Relaxed crystal structures

GaGeO4(CO2) (Pmmn), relaxed in r2SCAN+rVV10:
{"group": "Pmmn", "origin": 2, "cell": {"a": 2.973, "b": 6.125, "c": 12.772}, "sites": [["Ga", "2a", 0.25, 0.25, 0.1192], ["Ge", "2a", 0.25, 0.25, 0.8286], ["C", "2b", 0.25, 0.75, 0.5975], ["O", "2a", 0.25, 0.25, 0.9707], ["O", "2b", 0.25, 0.75, 0.2431], ["O", "4e", 0.25, 0.5539, 0.8546], ["O", "4e", 0.25, 0.5604, 0.5987]]}

GaGeO4(CO2) (Cmce), relaxed in r2SCAN+rVV10:
{"group": "Cmce", "cell": {"a": 5.853, "b": 48.736, "c": 6.016}, "sites": [["Ga", "8e", 0.25, 0.159, 0.25], ["Ga", "8f", 0, 0.1527, 0.7469], ["Ge", "8e", 0.25, 0.2829, 0.25], ["Ge", "8f", 0, 0.2196, 0.2501], ["C", "8f", 0, 0.049, 0.4976], ["C", "8f", 0, 0.0958, 0.004], ["O", "8f", 0, 0.0001, 0.8999], ["O", "8f", 0, 0.0944, 0.8112], ["O", "8f", 0, 0.0973, 0.1967], ["O", "8f", 0, 0.1811, 0.2508], ["O", "8f", 0, 0.1921, 0.7497], ["O", "8f", 0, 0.2422, 0.75], ["O", "16g", 0.1983, 0.0488, 0.4974], ["O", "16g", 0.2491, 0.1453, 0.9606], ["O", "16g", 0.2499, 0.2188, 0.0548]]}

GaGeO4(CO2) (P-1), relaxed in r2SCAN+rVV10:
{"group": "P-1", "cell": {"a": 2.959, "b": 6.053, "c": 46.577, "alpha": 92.54, "beta": 91.76, "gamma": 90.04}, "sites": [["Ga", "2i", 0.1392, 0.294, 0.2715], ["Ga", "2i", 0.238, 0.8661, 0.4755], ["Ga", "2i", 0.2658, 0.6291, 0.5324], ["Ga", "2i", 0.3569, 0.2025, 0.7212], ["Ge", "2i", 0.1734, 0.8204, 0.3417], ["Ge", "2i", 0.2039, 0.3441, 0.4049], ["Ge", "2i", 0.2947, 0.1555, 0.5922], ["Ge", "2i", 0.328, 0.6806, 0.6612], ["C", "2i", 0.232, 0.1068, 0.8472], ["C", "2i", 0.2443, 0.3819, 0.1077], ["C", "2i", 0.2784, 0.1297, 0.9378], ["C", "2i", 0.2823, 0.4151, 0.2025], ["O", "2i", 0.0873, 0.2319, 0.8642], ["O", "2i", 0.1088, 0.2857, 0.1267], ["O", "2i", 0.1281, 0.271, 0.2146], ["O", "2i", 0.1373, 0.2429, 0.9561], ["O", "2i", 0.154, 0.8022, 0.3015], ["O", "2i", 0.1594, 0.3121, 0.3128], ["O", "2i", 0.1846, 0.3263, 0.365], ["O", "2i", 0.1927, 0.838, 0.3816], ["O", "2i", 0.218, 0.8505, 0.434], ["O", "2i", 0.2232, 0.3663, 0.4449], ["O", "2i", 0.2582, 0.343, 0.5167], ["O", "2i", 0.2597, 0.9173, 0.5201], ["O", "2i", 0.2944, 0.1617, 0.0212], ["O", "2i", 0.2954, 0.851, 0.5936], ["O", "2i", 0.2958, 0.4606, 0.5947], ["O", "2i", 0.3001, 0.3609, 0.0214], ["O", "2i", 0.327, 0.375, 0.6589], ["O", "2i", 0.3272, 0.9851, 0.6596], ["O", "2i", 0.3634, 0.9174, 0.7352], ["O", "2i", 0.3648, 0.4952, 0.7364], ["O", "2i", 0.3773, 0.9823, 0.8303], ["O", "2i", 0.3794, 0.4777, 0.0887], ["O", "2i", 0.4191, 0.0148, 0.9195], ["O", "2i", 0.4317, 0.559, 0.1901]]}

GaGeO4(CO2) (P1), relaxed in r2SCAN+rVV10:
{"group": "P1", "cell": {"a": 2.957, "b": 6.036, "c": 47.083, "alpha": 93.99, "beta": 93.35, "gamma": 90.02}, "sites": [["Ga", "1a", 0.1392, 0.294, 0.2715], ["Ga", "1a", 0.6459, 0.7987, 0.2783], ["Ga", "1a", 0.9423, 0.4792, 0.5972], ["Ga", "1a", 0.4497, 0.9714, 0.6051], ["Ga", "1a", 0.9947, 0.2524, 0.6534], ["Ga", "1a", 0.5057, 0.7516, 0.6651], ["Ga", "1a", 0.5541, 0.2871, 0.7174], ["Ga", "1a", 1.0648, 0.7935, 0.7284], ["Ge", "1a", 0.7017, 0.3324, 0.3385], ["Ge", "1a", 0.2037, 0.8333, 0.3406], ["Ge", "1a", 0.2631, 0.3687, 0.4044], ["Ge", "1a", 0.7644, 0.8695, 0.4058], ["Ge", "1a", 0.8242, 0.4047, 0.4701], ["Ge", "1a", 0.3256, 0.9055, 0.4716], ["Ge", "1a", 0.3847, 0.4405, 0.5353], ["Ge", "1a", 0.887, 0.9418, 0.5377], ["O", "1a", 0.6314, 0.5028, 0.2634], ["O", "1a", 0.6333, 0.0813, 0.2645], ["O", "1a", 0.1668, 0.8083, 0.3008], ["O", "1a", 0.1775, 0.3194, 0.3125], ["O", "1a", 0.7028, 0.0279, 0.3396], ["O", "1a", 0.7032, 0.6381, 0.34], ["O", "1a", 0.226, 0.3458, 0.3645], ["O", "1a", 0.2405, 0.8561, 0.3801], ["O", "1a", 0.7635, 0.564, 0.4049], ["O", "1a", 0.7636, 0.174, 0.405], ["O", "1a", 0.2881, 0.883, 0.4313], ["O", "1a", 0.3005, 0.3911, 0.4447], ["O", "1a", 0.825, 0.1001, 0.471], ["O", "1a", 0.8251, 0.7102, 0.4711], ["O", "1a", 0.348, 0.4182, 0.4958], ["O", "1a", 0.3627, 0.9282, 0.5116], ["O", "1a", 0.8854, 0.6361, 0.5359], ["O", "1a", 0.8856, 0.2458, 0.5362], ["O", "1a", 0.4113, 0.9552, 0.5638], ["O", "1a", 0.4215, 0.4644, 0.5748], ["O", "1a", 0.9546, 0.1952, 0.6103], ["O", "1a", 0.9558, 0.7693, 0.6118], ["O", "1a", 0.4892, 0.4662, 0.6474], ["O", "1a", 0.4914, 1.0298, 0.6499], ["O", "1a", 1.027, 0.7632, 0.688], ["O", "1a", 1.0326, 0.2773, 0.6943], ["O", "1a", 0.5689, 1.0094, 0.7335], ["O", "1a", 0.5708, 0.5795, 0.7348], ["C", "1a", 0.4894, 0.2065, 0.8445], ["C", "1a", 0.7162, 0.8682, 0.153], ["C", "1a", 0.1786, 0.3477, 0.1081], ["C", "1a", 1.0273, 0.7277, 0.8895], ["C", "1a", 0.591, 0.2532, 0.9356], ["C", "1a", 0.614, 0.8217, 0.062], ["C", "1a", 0.2512, 0.3996, 0.2025], ["C", "1a", 0.9526, 0.6775, 0.7951], ["O", "1a", 0.3526, 0.3356, 0.8613], ["O", "1a", 0.8528, 0.7395, 0.1362], ["O", "1a", 0.0483, 0.2515, 0.1265], ["O", "1a", 1.1577, 0.824, 0.8711], ["O", "1a", 0.1027, 0.258, 0.2146], ["O", "1a", 1.1003, 0.819, 0.7828], ["O", "1a", 0.457, 0.371, 0.9536], ["O", "1a", 0.748, 0.704, 0.0439], ["O", "1a", 0.6268, 1.0781, 0.8277], ["O", "1a", 0.5789, -0.0035, 0.1698], ["O", "1a", 0.3085, 0.4435, 0.0896], ["O", "1a", 0.8972, 0.6317, 0.9079], ["O", "1a", 0.7244, 0.1337, 0.9175], ["O", "1a", 0.4805, 0.9412, 0.08], ["O", "1a", 0.3949, 0.5409, 0.1901], ["O", "1a", 0.8102, 0.5374, 0.8077], ["O", "1a", -0.0157, 0.2052, 0.0325], ["O", "1a", 0.2205, 0.8701, 0.965], ["O", "1a", -0.0362, 0.2732, 0.009], ["O", "1a", 0.2408, 0.8017, 0.9885]]}

GaGeO4(CO2) (P-1), relaxed in r2SCAN+rVV10:
{"group": "P-1", "cell": {"a": 5.398, "b": 5.43, "c": 20.043, "alpha": 88.91, "beta": 96.25, "gamma": 121.1}, "sites": [["Ga", "2i", 0.4225, 1.0516, 0.0659], ["Ga", "2i", 1.0741, 0.4044, 0.066], ["Ge", "2i", 0.816, 0.0881, 0.2074], ["Ge", "2i", 0.1552, 0.7487, 0.2081], ["O", "2i", 0.2567, 0.7429, 0.0001], ["O", "2i", 0.3552, 0.3287, 0.0821], ["O", "2i", 0.7669, 0.1161, 0.1198], ["O", "2i", 0.1553, 0.7293, 0.1203], ["O", "2i", 1.0947, 0.4241, 0.2403], ["O", "2i", 0.5028, 1.017, 0.2417], ["O", "2i", 0.8927, 0.8202, 0.2289], ["C", "2i", 0.0385, 0.2154, 0.4346], ["O", "2i", 0.5206, 0.4444, 0.3573], ["O", "2i", 0.1686, 0.331, 0.4857], ["C", "2i", -0.2284, 0.5537, 0.3605], ["O", "2i", 1.0233, 0.6617, 0.3645], ["O", "2i", -0.0975, 1.0973, 0.3843], ["O", "2i", 0.469, 0.002, 0.4702]]}

GaGeO4(CO2) (C2), relaxed in r2SCAN+rVV10:
{"group": "C2", "cell": {"a": 8.389, "b": 4.662, "c": 12.404, "beta": 104.35}, "sites": [["Ge", "4c", 0.842, 0, 0.0667], ["Ga", "4c", 0.87, 0.1054, 0.3351], ["C", "4c", 0.2083, 0.0919, 0.3845], ["O", "4c", 0.822, 0.2586, -0.0376], ["O", "4c", 1.0144, 0.7766, 0.0618], ["O", "4c", 0.8799, 0.1538, 0.1962], ["O", "4c", 0.0854, 0.2184, 0.4085], ["O", "4c", 0.3368, 0.2295, 0.3765], ["O", "4c", 0.2037, 0.8184, 0.3719]]}

GaGeO4(CO2) (P21/c), relaxed in r2SCAN+rVV10:
{"group": "P2_1/a", "cell": {"a": 5.853, "b": 5.846, "c": 27.647, "beta": 96.63}, "sites": [["Ge", "4e", 0.0339, 0.25, 0.0621], ["Ga", "4e", 0.2772, 0.75, 0.0499], ["Ga", "4e", 0.345, 0.2497, 0.1742], ["Ge", "4e", 0.1188, 0.7513, 0.2182], ["O", "4e", 0.2601, 0.25, 0.0186], ["O", "4e", 0.3098, 0.2498, 0.1098], ["O", "4e", 0.036, 0.5539, 0.066], ["O", "4e", 0.0359, 0.9461, 0.066], ["O", "4e", 0.1035, 0.0291, 0.1909], ["O", "4e", 0.1048, 0.4721, 0.1912], ["O", "4e", 0.388, 0.7541, 0.2533], ["C", "4e", 0.8425, 0.0697, 0.3218], ["O", "4e", 0.9178, 0.2045, 0.2971], ["O", "4e", 0.7663, 0.936, 0.3465], ["C", "4e", 0.9021, 0.5109, 0.4147], ["O", "4e", 0.0439, 0.6065, 0.4396], ["O", "4e", 0.76, 0.413, 0.3901], ["O", "4e", 0.0279, 0.0613, 0.4842]]}

GaGeO4(CO2) (C2/c), relaxed in r2SCAN+rVV10:
{"group": "C2/c", "cell": {"a": 23.185, "b": 4.88, "c": 6.739, "beta": 98.2}, "sites": [["Ga", "8f", 0.1524, 0.0073, 0.0394], ["Ge", "8f", 0.2047, 0.4728, 0.2675], ["C", "8f", 0.0707, 0.2758, 0.7625], ["O", "8f", 0.0212, 0.4038, 0.6812], ["O", "8f", 0.0743, 0.1568, 0.9261], ["O", "8f", 0.1089, 0.3023, 0.6467], ["O", "8f", 0.1551, 0.1902, 0.298], ["O", "8f", 0.1919, 0.3529, 0.9988], ["O", "8f", 0.2246, 0.1878, 0.6674]]}
